Crystal record: Mg3PSb (Pmm2)

This crystal was derived from Ca3PBi (Pmm2; itself a randomly generated crystal) by replacing Bi by Sb, then replacing Ca by Mg.

The geometry is from PBEsol (VASP, 450 eV cutoff) under symmetry constraints. Values from the machine-learned potential PET-OMAD-S follow a separate relaxation.

Computing times, on virtual CPUs of a shared server
Method | k-points | One run
PBEsol (VASP) | 7×6×4 | 39 s on 1 CPU
PET-OMAD-S | n/a | under 1 s on 1 CPU
One run is the wall time to compute the 5-atom cell from scratch, at fixed geometry with those k-points, plus any analysis of its bands, orbitals and charges, which differs between methods.

The formation energy's elemental references include orthorhombic P.

The crystal is orthorhombic (Pmm2). Its primitive cell in JSON:
{"lattice_angstrom": [[0.0, -4.2528, 0.0], [0.0, 0.0, 4.5952], [-6.4051, 0.0, 0.0]], "species": ["P", "Mg", "Mg", "Mg", "Sb"], "fractional": [[0.0, 0.5, 0.3651], [0.0, 0.0, 0.1704], [0.5, 0.5, 0.6095], [0.5, 0.5, 0.1249], [0.5, 0.0, 0.8739]]}

Property | PBEsol | PET-OMAD-S
Band gap (eV) | 0.17 | n/a
Formation energy (eV/atom) | −0.432 | −0.443
Volume per atom (Å³) | 25.03 | 24.98
Bulk modulus (GPa) | n/a | 44

At 0 K, PET-OMAD-S finds no imaginary vibration in a supercell of 80 atoms.